Relaxed point defects in MoSSe (P63mc)

Each is one defect in a periodic cell, named by the atoms that it adds and removes. Nearby atoms may have rearranged, and its site needn't be the most stable one. Unless it was free, the lattice is the bulk crystal's, which may come from another functional.

One interstitial H atom (HMo18S18Se18, charge -2, atomic moments summing to 0.9 μB), loosely relaxed in r2SCAN+rVV10:
55
Lattice="9.7138 0 0 4.8569 8.4124 0 0 0 12.7327" pbc="T T T"
S 1.618 0.929 1.678
S 4.857 0.929 1.675
S 8.092 0.928 1.676
S 3.228 3.733 1.68
S 6.47 3.735 1.676
S 9.712 3.735 1.682
S 4.857 6.539 1.68
S 8.094 6.542 1.676
S 11.331 6.542 1.673
Mo 3.237 1.856 3.198
Mo 6.473 1.864 3.198
Mo 9.705 1.856 3.2
Mo 4.848 4.665 3.2
Mo 8.086 4.671 3.199
Mo 11.325 4.675 3.201
Mo 6.476 7.472 3.202
Mo 9.709 7.471 3.2
Mo 12.949 7.472 3.199
Se 1.621 0.929 4.899
Se 4.86 0.929 4.904
Se 8.088 0.927 4.904
Se 3.228 3.73 4.898
Se 6.471 3.736 4.897
Se 9.712 3.736 4.898
Se 4.855 6.535 4.903
Se 8.094 6.536 4.906
Se 11.33 6.544 4.902
S 3.229 1.849 8.032
S 6.476 1.865 8.029
S 9.748 1.853 8.032
S 4.869 4.673 8.024
S 8.081 4.68 8.019
S 11.338 4.745 7.999
S 6.481 7.394 7.957
S 9.71 7.485 8.033
S 12.968 7.486 8.036
Mo 1.642 0.727 9.539
Mo 8.102 0.939 9.545
Mo 3.252 3.785 9.544
Mo 9.709 3.79 9.54
Mo 4.863 0.931 9.553
H 11.377 2.909 9.57
Mo 6.481 3.735 9.552
Mo 4.9 6.543 9.558
Mo 8.073 6.547 9.557
Mo 11.34 6.573 9.553
Se 3.231 1.86 11.249
Se 9.749 1.859 11.241
Se 6.484 1.858 11.251
Se 4.861 4.663 11.258
Se 8.097 4.673 11.26
Se 11.335 4.729 11.274
Se 6.489 7.418 11.333
Se 9.722 7.492 11.266
Se 12.961 7.498 11.252

One interstitial H atom (HMo38S38Se38, charge +1), relaxed in r2SCAN+rVV10:
115
Lattice="-11.3328 -8.4124 0 -12.9518 5.6083 0 -6.4759 0 -12.7327" pbc="T T T"
S -16.157 -7.456 -11.064
S -8.13 0.957 -11.067
S -19.428 3.701 -11.067
S -16.191 3.741 -11.051
S -24.292 -4.667 -11.044
S -21.056 -4.665 -11.046
S -17.807 -4.672 -11.05
S -14.56 -4.664 -11.045
S -25.895 -1.862 -11.046
S -22.665 -1.867 -11.047
S -19.426 -1.875 -11.044
S -16.187 -1.874 -11.044
S -12.947 -1.861 -11.043
S -9.714 -1.866 -11.05
S -24.277 0.942 -11.044
S -21.046 0.926 -11.046
S -17.808 0.924 -11.047
S -14.578 0.938 -11.044
S -11.345 0.943 -11.046
Mo -17.811 -6.534 -9.527
Mo -14.556 -6.532 -9.522
Mo -25.912 -3.732 -9.523
Mo -22.673 -3.734 -9.523
Mo -19.428 -3.746 -9.523
Mo -16.186 -3.745 -9.522
Mo -12.944 -3.73 -9.522
Mo -24.279 -0.928 -9.523
Mo -21.046 -0.941 -9.523
Mo -17.807 -0.943 -9.522
Mo -14.571 -0.932 -9.522
Mo -11.327 -0.925 -9.522
Mo -8.101 -0.935 -9.528
H -6.469 0.004 -9.46
Mo -22.656 1.875 -9.523
Mo -19.426 1.852 -9.523
Mo -16.199 1.873 -9.523
Mo -12.961 1.875 -9.522
Mo -9.731 1.881 -9.523
Mo -17.803 4.67 -9.527
Se -16.161 -7.46 -7.81
Se -21.057 -4.666 -7.823
Se -17.808 -4.675 -7.821
Se -14.561 -4.664 -7.822
Se -11.327 -4.669 -7.824
Se -25.894 -1.865 -7.823
Se -22.667 -1.869 -7.823
Se -19.427 -1.877 -7.824
Se -16.188 -1.875 -7.824
Se -12.949 -1.863 -7.825
Se -9.713 -1.867 -7.821
Se -21.049 0.924 -7.822
Se -17.808 0.922 -7.822
Se -14.579 0.936 -7.825
Se -11.347 0.941 -7.822
Se -8.128 0.953 -7.809
Se -19.429 3.703 -7.809
Se -16.194 3.74 -7.82
Se -12.96 3.743 -7.824
S -17.81 -6.543 -4.701
S -14.572 -6.543 -4.701
S -11.333 -6.543 -4.7
S -22.666 -3.739 -4.7
S -19.428 -3.739 -4.701
S -16.191 -3.739 -4.701
S -12.953 -3.738 -4.7
S -9.715 -3.739 -4.701
S -21.047 -0.935 -4.701
S -17.809 -0.934 -4.701
S -14.571 -0.934 -4.701
S -11.334 -0.935 -4.701
S -8.096 -0.935 -4.701
S -4.858 -0.935 -4.701
S -19.428 1.869 -4.701
S -16.19 1.87 -4.701
S -12.952 1.87 -4.701
S -9.715 1.87 -4.7
S -14.571 4.674 -4.701
Mo -12.952 -7.477 -3.18
Mo -21.046 -4.673 -3.18
Mo -17.809 -4.673 -3.18
Mo -14.571 -4.673 -3.18
Mo -11.333 -4.673 -3.18
Mo -8.095 -4.673 -3.18
Mo -22.666 -1.869 -3.18
Mo -19.427 -1.869 -3.18
Mo -16.19 -1.869 -3.18
Mo -12.952 -1.869 -3.18
Mo -9.714 -1.869 -3.18
Mo -6.477 -1.869 -3.181
Mo -17.809 0.935 -3.181
Mo -14.571 0.935 -3.18
Mo -11.333 0.935 -3.18
Mo -8.095 0.935 -3.18
Mo -4.858 0.935 -3.181
Mo -16.19 3.739 -3.181
Mo -12.952 3.739 -3.18
Se -14.57 -6.54 -1.485
Se -11.332 -6.541 -1.485
Se -22.664 -3.737 -1.485
Se -19.426 -3.736 -1.485
Se -16.189 -3.736 -1.484
Se -12.951 -3.736 -1.484
Se -9.713 -3.736 -1.484
Se -6.474 -3.736 -1.485
Se -21.044 -0.932 -1.485
Se -17.807 -0.932 -1.484
Se -14.57 -0.932 -1.484
Se -11.332 -0.932 -1.484
Se -8.094 -0.933 -1.484
Se -4.856 -0.932 -1.485
Se -16.189 1.872 -1.485
Se -12.951 1.871 -1.485
Se -9.712 1.872 -1.484
Se -6.475 1.872 -1.485
Se -14.57 4.676 -1.485

One interstitial H atom (HMo38S38Se38, charge -1), loosely relaxed in r2SCAN+rVV10:
115
Lattice="-11.3328 -8.4124 0 -12.9518 5.6083 0 -6.4759 0 -12.7327" pbc="T T T"
S -16.188 -7.48 -11.077
S -24.281 -4.675 -11.076
S -21.046 -4.676 -11.075
S -17.807 -4.677 -11.077
S -14.57 -4.676 -11.076
S -25.9 -1.872 -11.074
S -22.665 -1.869 -11.074
S -19.426 -1.87 -11.077
S -16.187 -1.869 -11.079
S -12.949 -1.871 -11.077
S -9.711 -1.872 -11.076
S -24.285 0.934 -11.076
S -21.045 0.933 -11.077
S -17.805 0.934 -11.077
S -14.568 0.933 -11.077
S -11.331 0.932 -11.076
S -8.095 0.934 -11.08
S -19.427 3.738 -11.076
S -16.188 3.739 -11.079
Mo -17.81 -6.548 -9.556
Mo -14.571 -6.547 -9.554
Mo -25.904 -3.743 -9.555
Mo -22.665 -3.739 -9.553
Mo -19.427 -3.738 -9.556
Mo -16.189 -3.736 -9.557
Mo -12.95 -3.74 -9.553
Mo -24.285 -0.931 -9.552
Mo -21.045 -0.935 -9.554
Mo -17.807 -0.936 -9.557
Mo -14.57 -0.937 -9.555
Mo -11.332 -0.935 -9.555
Mo -8.095 -0.931 -9.556
Mo -22.666 1.866 -9.554
Mo -19.427 1.867 -9.555
Mo -16.188 1.873 -9.556
Mo -12.95 1.867 -9.555
Mo -9.712 1.866 -9.554
Mo -17.806 4.673 -9.554
Se -16.189 -7.483 -7.857
Se -21.044 -4.676 -7.858
Se -17.808 -4.678 -7.86
Se -14.573 -4.676 -7.858
Se -11.335 -4.674 -7.852
Se -25.903 -1.873 -7.855
Se -22.666 -1.871 -7.855
Se -19.427 -1.871 -7.856
Se -16.19 -1.87 -7.857
Se -12.949 -1.872 -7.856
Se -9.713 -1.872 -7.857
Se -21.045 0.933 -7.857
Se -17.807 0.933 -7.859
Se -14.571 0.932 -7.857
Se -11.334 0.932 -7.856
Se -8.095 0.932 -7.852
Se -19.429 3.736 -7.857
Se -16.192 3.737 -7.853
Se -12.951 3.736 -7.857
S -4.847 -0.997 -4.777
S -17.806 -6.559 -4.727
S -14.569 -6.558 -4.719
S -11.331 -6.546 -4.715
S -22.655 -3.74 -4.708
S -19.42 -3.738 -4.722
S -16.186 -3.671 -4.745
S -12.937 -3.733 -4.732
S -9.709 -3.746 -4.71
S -21.037 -0.944 -4.717
S -17.806 -0.925 -4.713
S -14.556 -0.921 -4.711
S -11.327 -0.936 -4.708
S -8.089 -0.945 -4.715
S -19.426 1.867 -4.704
S -16.183 1.865 -4.706
S -12.94 1.871 -4.716
S -9.702 1.867 -4.719
S -14.564 4.665 -4.711
Mo -12.944 -7.49 -3.196
H -16.156 -5.576 -3.161
Mo -21.026 -4.68 -3.192
Mo -11.338 -4.676 -3.192
Mo -8.091 -4.692 -3.191
Mo -17.788 -4.641 -3.198
Mo -14.563 -4.616 -3.198
Mo -22.657 -1.868 -3.191
Mo -19.417 -1.877 -3.188
Mo -12.947 -1.879 -3.191
Mo -9.705 -1.876 -3.192
Mo -6.446 -1.861 -3.19
Mo -16.183 -1.842 -3.188
Mo -4.863 0.78 -3.21
Mo -17.804 0.931 -3.187
Mo -14.554 0.94 -3.19
Mo -11.321 0.937 -3.19
Mo -8.094 0.92 -3.197
Mo -16.203 3.736 -3.189
Mo -12.944 3.732 -3.191
Se -14.574 -6.554 -1.498
Se -11.338 -6.547 -1.494
Se -22.654 -3.74 -1.498
Se -19.414 -3.744 -1.484
Se -16.185 -3.684 -1.469
Se -12.942 -3.741 -1.477
Se -9.709 -3.745 -1.496
Se -6.475 -3.738 -1.496
Se -21.039 -0.944 -1.486
Se -17.805 -0.924 -1.484
Se -14.554 -0.918 -1.486
Se -11.324 -0.936 -1.495
Se -8.093 -0.936 -1.49
Se -16.18 1.868 -1.493
Se -12.938 1.873 -1.488
Se -9.694 1.865 -1.491
Se -6.467 1.855 -1.494
Se -14.562 4.674 -1.492
Se -4.846 -0.979 -1.435

One interstitial H atom (HMo38S38Se38, atomic moments summing to 0.9 μB), relaxed in r2SCAN+rVV10:
115
Lattice="-11.3328 -8.4124 0 -12.9518 5.6083 0 -6.4759 0 -12.7327" pbc="T T T"
S -16.176 -7.47 -11.074
S -24.288 -4.676 -11.056
S -21.049 -4.672 -11.054
S -14.571 -4.67 -11.056
S -17.81 -4.627 -11.094
S -25.907 -1.872 -11.057
S -22.671 -1.874 -11.058
S -19.432 -1.868 -11.055
S -16.187 -1.867 -11.054
S -12.953 -1.868 -11.056
S -9.72 -1.877 -11.07
S -24.285 0.932 -11.056
S -21.055 0.92 -11.06
S -17.805 0.92 -11.058
S -14.574 0.936 -11.057
S -11.335 0.934 -11.056
S -8.112 0.94 -11.07
S -19.429 3.675 -11.089
S -16.187 3.731 -11.071
Mo -17.812 -6.441 -9.551
Mo -14.569 -6.534 -9.539
Mo -25.913 -3.745 -9.536
Mo -22.67 -3.74 -9.535
Mo -19.423 -3.735 -9.535
Mo -16.196 -3.737 -9.535
Mo -12.951 -3.738 -9.535
Mo -8.092 -0.985 -9.545
Mo -24.288 -0.937 -9.535
Mo -21.054 -0.94 -9.535
Mo -17.808 -0.939 -9.533
Mo -14.572 -0.931 -9.535
Mo -11.329 -0.939 -9.537
H -6.471 0 -9.502
Mo -19.43 1.839 -9.537
Mo -22.665 1.87 -9.536
Mo -16.195 1.872 -9.535
Mo -12.955 1.867 -9.535
Mo -9.718 1.876 -9.538
Mo -17.816 4.624 -9.545
Se -16.185 -7.475 -7.833
Se -21.052 -4.675 -7.838
Se -14.572 -4.674 -7.839
Se -11.335 -4.677 -7.839
Se -17.813 -4.647 -7.809
Se -25.912 -1.873 -7.84
Se -22.674 -1.877 -7.837
Se -19.435 -1.873 -7.838
Se -16.187 -1.871 -7.838
Se -12.953 -1.87 -7.839
Se -9.715 -1.873 -7.832
Se -21.057 0.918 -7.834
Se -17.808 0.919 -7.834
Se -14.575 0.934 -7.837
Se -11.334 0.932 -7.84
Se -8.107 0.937 -7.834
Se -19.43 3.685 -7.82
Se -16.194 3.735 -7.83
Se -12.958 3.735 -7.839
S -17.809 -6.543 -4.702
S -14.572 -6.543 -4.704
S -11.333 -6.543 -4.702
S -22.666 -3.739 -4.702
S -19.428 -3.739 -4.702
S -16.19 -3.739 -4.701
S -12.952 -3.739 -4.702
S -9.715 -3.74 -4.703
S -21.047 -0.935 -4.702
S -17.81 -0.935 -4.702
S -14.572 -0.936 -4.703
S -11.333 -0.936 -4.704
S -8.095 -0.935 -4.702
S -4.858 -0.935 -4.702
S -19.428 1.868 -4.703
S -16.19 1.869 -4.703
S -12.952 1.869 -4.703
S -9.714 1.87 -4.703
S -14.572 4.674 -4.703
Mo -12.953 -7.477 -3.182
Mo -21.046 -4.673 -3.181
Mo -17.809 -4.674 -3.181
Mo -14.571 -4.674 -3.181
Mo -11.333 -4.674 -3.18
Mo -8.096 -4.674 -3.181
Mo -22.666 -1.868 -3.18
Mo -19.428 -1.871 -3.181
Mo -16.19 -1.869 -3.181
Mo -12.952 -1.869 -3.182
Mo -9.714 -1.87 -3.182
Mo -6.476 -1.87 -3.181
Mo -17.809 0.934 -3.181
Mo -14.571 0.934 -3.182
Mo -11.332 0.933 -3.183
Mo -8.095 0.935 -3.181
Mo -4.857 0.936 -3.181
Mo -16.19 3.739 -3.182
Mo -12.952 3.738 -3.182
Se -14.57 -6.541 -1.483
Se -11.332 -6.54 -1.483
Se -22.665 -3.737 -1.485
Se -19.426 -3.737 -1.484
Se -16.188 -3.737 -1.484
Se -12.951 -3.736 -1.483
Se -9.713 -3.736 -1.483
Se -6.475 -3.737 -1.484
Se -21.046 -0.932 -1.483
Se -17.808 -0.933 -1.484
Se -14.57 -0.933 -1.485
Se -11.331 -0.933 -1.485
Se -8.093 -0.933 -1.485
Se -4.856 -0.932 -1.484
Se -16.188 1.872 -1.485
Se -12.95 1.87 -1.487
Se -9.713 1.871 -1.485
Se -6.475 1.872 -1.484
Se -14.569 4.676 -1.485
